Relaxed structures from a DFT study of one Sb atom on free-standing monolayer 1T-TiS2 with one S vacancy in the upper face

They can include metastable forms and reference structures, such as a clean host or a free molecule. Learned potentials proposed many of the starting structures, and made any amorphous part.

A slab (S31SbTi16, net moment 1 μB), relaxed in r2SCAN+rVV10:
48
Lattice="13.645 0 0 -6.8225 11.8169 0 0 0 17" pbc="T T F"
S -0.05 1.98 6.744
S 3.6 2.083 6.671
S -5.134 10.785 6.743
S 10.113 2.043 6.781
S 6.822 7.74 6.786
S 5.141 10.849 6.846
S 6.867 2.018 6.873
S 1.72 4.921 6.885
S 5.177 4.944 6.877
S 8.511 4.917 6.9
S -1.762 4.956 6.853
S -3.414 7.816 6.857
S -0.001 7.881 6.887
S 3.413 7.865 6.88
S -1.702 10.848 6.888
S 1.692 10.842 6.879
Ti 1.871 1.078 7.753
Ti 11.724 1.111 8.029
Ti 6.826 9.607 8.026
Ti 5.223 1.051 8.232
Ti -0.089 3.987 8.167
Ti 3.515 3.99 8.223
Ti -3.408 9.747 8.175
Ti 8.471 0.98 8.328
Ti 10.178 3.997 8.342
Ti 8.552 6.817 8.348
Ti -1.69 6.902 8.32
Ti 1.71 6.91 8.275
Ti 5.082 6.854 8.33
Ti 0.015 9.852 8.284
Ti 3.431 9.866 8.256
Ti 6.859 3.958 8.387
S 3.268 0.018 9.574
S 10.329 0.031 9.633
S 1.65 2.829 9.572
S -1.647 2.857 9.628
S 5.191 8.935 9.631
S -5.176 8.966 9.628
S 5.099 2.948 9.703
S 0 5.864 9.671
S 3.392 5.889 9.708
S -1.747 8.888 9.678
S 1.723 8.875 9.688
S -0.029 11.812 9.718
S 8.541 2.947 9.762
S -3.384 5.927 9.762
S 6.819 5.926 9.76
Sb 0.921 0.536 10.329

A slab (S31SbTi16, net moment 1 μB), relaxed in r2SCAN+rVV10:
48
Lattice="13.645 0 0 -6.8225 11.8169 0 0 0 17" pbc="T T F"
S -0.001 2.017 6.727
S 3.522 2.044 6.742
S 10.121 2.042 6.736
S -1.743 4.951 6.82
S 1.744 4.95 6.826
S 6.821 7.729 6.774
S -5.152 10.817 6.8
S 1.701 10.84 6.847
S 5.158 10.824 6.802
S 6.822 1.981 6.887
S 5.157 4.917 6.882
S 8.481 4.916 6.882
S -3.415 7.856 6.862
S -0.002 7.893 6.852
S 3.421 7.855 6.857
S -1.701 10.842 6.857
Ti 1.839 1.056 7.926
Ti 11.796 1.061 7.93
Ti 6.823 9.566 8.037
Ti -0.009 4.045 8.109
Ti 3.481 3.969 8.231
Ti 10.165 3.974 8.233
Ti -3.417 9.845 8.241
Ti -0.002 9.842 8.248
Ti 3.405 9.852 8.223
Ti 5.163 0.975 8.288
Ti 8.483 0.981 8.283
Ti 5.062 6.832 8.329
Ti 8.583 6.821 8.327
Ti -1.715 6.922 8.279
Ti 1.7 6.926 8.263
Ti 6.827 3.934 8.383
S 3.271 0.04 9.588
S 10.366 0.036 9.585
S -1.626 2.893 9.643
S 1.62 2.884 9.637
S -0.001 5.89 9.639
S 5.177 8.923 9.614
S 8.459 8.927 9.621
S 5.076 2.947 9.707
S 8.557 2.942 9.711
S -3.381 5.902 9.719
S 3.372 5.901 9.705
S 6.819 5.906 9.734
S -1.729 8.89 9.674
S 1.722 8.891 9.666
S -0.006 11.812 9.706
Sb -0.001 1.009 10.273

A slab (S31SbTi16, net moment 1 μB), relaxed in r2SCAN+rVV10:
48
Lattice="13.645 0 0 -6.8225 11.8169 0 0 0 17" pbc="T T F"
S 10.102 2.047 6.723
S 6.812 7.744 6.726
S 5.074 10.822 6.723
S 0.025 1.956 6.783
S 3.533 2.055 6.761
S -1.718 4.939 6.846
S 1.725 4.939 6.848
S 3.405 7.843 6.82
S -5.123 10.879 6.783
S 1.658 10.862 6.818
S 6.795 2.025 6.857
S 5.136 4.896 6.859
S 8.508 4.926 6.864
S -3.416 7.88 6.852
S -0.015 7.884 6.852
S -1.694 10.858 6.851
Ti 11.79 1.099 7.911
Ti 6.835 9.688 7.907
Ti 1.938 1.128 8.02
Ti 3.33 9.82 8.099
Ti 8.432 1.049 8.213
Ti 0 3.948 8.214
Ti 5.118 6.802 8.212
Ti -3.411 9.866 8.229
Ti 5.187 0.988 8.316
Ti 3.434 4.011 8.316
Ti 10.204 3.999 8.27
Ti -1.711 6.903 8.252
Ti 1.675 6.893 8.258
Ti 8.556 6.857 8.275
Ti -0.029 9.852 8.267
Ti 6.828 3.951 8.366
S 3.317 0.037 9.61
S 11.977 2.823 9.578
S 1.678 2.877 9.604
S 1.726 8.889 9.628
S 5.15 8.988 9.62
S 8.416 8.983 9.579
S 3.527 11.801 9.624
S 8.549 2.943 9.696
S 5.114 2.969 9.726
S -3.401 5.929 9.7
S -0.009 5.887 9.659
S 3.406 5.952 9.693
S 6.808 5.956 9.695
S -1.741 8.887 9.665
S 0.024 11.811 9.705
Sb 5.939 11.314 10.277

A slab (S31SbTi16), relaxed in r2SCAN+rVV10:
48
Lattice="13.645 0 0 -6.8225 11.8169 0 0 0 17" pbc="T T F"
S 0.005 1.986 6.823
S -5.098 10.821 6.835
S 5.105 10.82 6.824
S 3.48 2.036 6.891
S 10.14 2.024 6.872
S -1.723 4.926 6.904
S 1.736 4.932 6.938
S -3.419 7.849 6.914
S 3.419 7.848 6.939
S 6.799 7.785 6.892
S -0.001 7.878 6.917
S 1.696 10.846 6.904
S -1.685 10.853 6.914
S 6.813 1.991 6.981
S 5.128 4.917 7.008
S 8.504 4.921 6.981
Ti 1.779 1.026 8.106
Ti 11.891 1.012 8.082
Ti 6.824 9.762 8.107
Ti -0.035 3.981 8.294
Ti -1.696 6.906 8.308
Ti 1.732 6.878 8.338
Ti -3.407 9.845 8.311
Ti -0.006 9.832 8.307
Ti 3.358 9.857 8.295
Ti 5.16 0.959 8.368
Ti 8.537 0.994 8.356
Ti 3.408 3.929 8.385
Ti 6.809 3.947 8.438
Ti 10.23 3.925 8.356
Ti 5.123 6.901 8.385
Ti 8.572 6.867 8.369
S -1.659 2.903 9.683
S 1.635 2.853 9.706
S -0.013 5.894 9.724
S -5.147 8.939 9.676
S -1.703 8.861 9.721
S 1.712 8.882 9.725
S 5.17 8.974 9.706
S -3.491 11.805 9.676
S 3.479 11.802 9.682
S 5.098 2.94 9.796
S 8.56 2.935 9.787
S -3.396 5.921 9.761
S 3.378 5.928 9.788
S 6.825 5.931 9.796
S -0.003 11.798 9.76
Sb 13.55 0.058 10.177

A slab (S31SbTi16, net moment 3 μB), relaxed in r2SCAN+rVV10:
48
Lattice="13.645 0 0 -6.8225 11.8169 0 0 0 17" pbc="T T F"
Sb -0.001 0.002 6.318
S 3.558 2.064 7.674
S 10.081 2.057 7.661
S 6.813 7.703 7.672
S -0.001 1.903 7.842
S 6.817 2 7.775
S -1.71 4.939 7.77
S 1.696 4.947 7.791
S 5.129 4.916 7.786
S 8.498 4.912 7.775
S -3.393 7.863 7.773
S 0.008 7.874 7.751
S 3.386 7.875 7.79
S -1.683 10.824 7.774
S 1.691 10.828 7.77
S -5.176 10.868 7.832
S 5.175 10.868 7.84
Ti 11.572 1.198 9.048
Ti 2.07 1.195 9.057
Ti 6.824 9.427 9.055
Ti 5.232 0.971 9.221
Ti 8.409 0.986 9.216
Ti 3.459 4.044 9.239
Ti 10.173 4.042 9.216
Ti -0.031 4.188 9.247
Ti 5.05 6.8 9.237
Ti 8.598 6.8 9.22
Ti -1.684 6.901 9.166
Ti 1.684 6.905 9.16
Ti -3.166 9.705 9.239
Ti 3.182 9.749 9.247
Ti 0.004 9.825 9.166
Ti 6.816 3.942 9.275
S 10.279 0.002 10.532
S 1.666 2.912 10.529
S 11.959 2.916 10.533
S -5.132 8.913 10.52
S 5.135 8.918 10.527
S -3.462 11.804 10.521
S 5.114 2.954 10.63
S 8.524 2.957 10.629
S 6.822 5.911 10.629
S -3.385 5.924 10.658
S 3.377 5.929 10.673
S 0.011 5.96 10.672
S -1.648 8.83 10.682
S 1.668 8.829 10.671
S 0 11.787 10.659

A slab (S31SbTi16), relaxed in r2SCAN+rVV10:
48
Lattice="13.645 0 0 -6.8225 11.8169 0 0 0 17" pbc="T T F"
Sb 12.029 0.933 6.35
S 3.574 2.036 7.519
S 6.847 7.704 7.519
S 10.121 2.035 7.616
S -3.386 7.826 7.599
S -5.143 10.847 7.61
S -1.648 10.836 7.599
S 6.854 1.975 7.65
S -1.692 4.913 7.691
S 1.674 4.944 7.696
S 5.133 4.914 7.658
S 8.539 4.894 7.65
S -0.001 7.879 7.655
S 3.378 7.895 7.696
S 1.721 10.826 7.691
S -0.058 1.901 7.976
S 5.147 10.917 7.976
Ti 2.112 1.019 8.839
Ti 6.996 9.479 8.839
Ti -1.733 6.969 9.05
Ti -3.373 9.825 8.981
Ti -0.079 9.834 9.05
Ti 5.268 0.991 9.068
Ti 6.845 3.926 9.122
Ti 3.457 4.006 9.095
Ti 5.082 6.821 9.095
Ti 8.598 6.759 9.068
Ti 1.698 6.898 9.074
Ti 8.447 0.921 9.161
Ti 10.248 4.041 9.161
Ti -0.026 4.153 9.181
Ti 3.213 9.763 9.181
Ti 11.547 1.212 9.319
S 1.663 2.816 10.329
S 5.215 8.969 10.329
S 3.404 0.001 10.418
S -5.12 8.869 10.418
S 5.121 2.949 10.49
S 8.519 2.959 10.501
S 3.396 5.917 10.53
S 6.83 5.908 10.49
S -1.721 8.871 10.476
S -0.06 11.775 10.55
S -1.729 3.059 10.65
S -3.405 5.982 10.55
S -0.005 5.976 10.567
S 1.644 8.833 10.567
S 3.309 11.785 10.65

A slab (S31SbTi16, net moment 1 μB), relaxed in r2SCAN+rVV10:
48
Lattice="13.645 0 0 -6.8225 11.8169 0 0 0 17" pbc="T T F"
Sb 12.581 0.614 6.2
S 3.606 2.023 7.815
S 9.951 2.133 7.762
S 6.873 7.682 7.815
S 0.128 1.853 7.937
S 6.816 2.005 7.922
S -1.71 4.936 7.881
S 1.724 4.924 7.899
S 5.151 4.904 7.928
S 8.494 4.912 7.922
S -3.389 7.844 7.919
S 0.005 7.875 7.899
S 3.42 7.861 7.899
S -1.665 10.829 7.919
S 1.693 10.83 7.881
S 5.282 10.78 7.937
S -5.088 10.815 7.969
Ti 11.61 1.175 8.925
Ti 2.126 1.052 9.153
Ti 1.737 6.875 9.249
Ti 6.974 9.449 9.153
Ti -0.051 4.056 9.312
Ti -1.708 6.914 9.295
Ti -3.363 9.82 9.341
Ti -0.019 9.839 9.295
Ti 3.284 9.832 9.312
Ti 5.269 0.981 9.383
Ti 8.45 1.005 9.356
Ti 6.827 3.936 9.425
Ti 3.47 3.993 9.356
Ti 10.177 3.996 9.356
Ti 5.1 6.816 9.356
Ti 8.608 6.763 9.383
S 10.337 0.044 10.578
S 1.661 2.834 10.592
S 11.952 2.843 10.578
S 5.198 8.962 10.592
S 0.014 5.887 10.72
S -1.661 8.837 10.742
S -5.09 8.852 10.736
S 1.731 8.861 10.72
S -3.389 11.799 10.736
S 5.114 2.954 10.789
S 8.529 2.954 10.8
S -3.352 5.907 10.798
S 3.381 5.926 10.767
S 6.821 5.911 10.789
S 0.031 11.766 10.798

A slab (S31SbTi16, net moment 1 μB), relaxed in r2SCAN+rVV10:
48
Lattice="13.645 0 0 -6.8225 11.8169 0 0 0 17" pbc="T T F"
S 3.554 2.072 6.833
S 10.088 2.073 6.831
S -0.001 1.995 6.854
S -1.733 4.97 6.901
S 1.733 4.968 6.905
S 0.002 7.931 6.897
S 6.821 2.083 7.039
S -3.404 7.958 7.019
S 3.402 7.957 7.023
S -1.7 10.9 6.975
S 1.701 10.899 6.969
S 5.148 4.979 7.082
S 8.499 4.983 7.08
S -5.104 10.837 7.068
S 5.099 10.838 7.065
S 6.82 7.925 7.52
Ti 1.941 1.189 8.105
Ti 11.703 1.191 8.101
Ti -0.006 3.917 8.242
Ti -1.612 6.881 8.33
Ti 1.601 6.882 8.327
Ti -0.004 9.873 8.341
Ti 8.453 1.04 8.447
Ti 3.418 4.044 8.389
Ti 10.222 4.045 8.388
Ti 5.192 1.042 8.453
Ti 6.825 3.956 8.538
Ti 4.849 6.886 8.486
Ti 8.794 6.894 8.487
Ti -3.23 9.909 8.461
Ti 3.226 9.913 8.456
Sb 6.819 10.864 8.805
S -1.662 2.905 9.684
S 1.656 2.905 9.686
S 6.818 0.019 9.844
S 3.34 0.107 9.757
S 10.301 0.106 9.754
S -0.003 5.865 9.753
Ti 6.816 8.285 9.834
S -1.592 8.869 9.804
S 1.585 8.867 9.797
S 5.081 2.991 9.855
S 8.561 2.993 9.857
S -3.241 5.846 9.878
S 3.23 5.843 9.877
S 6.819 5.956 10.022
S 4.631 8.75 10.169
S -4.642 8.754 10.166
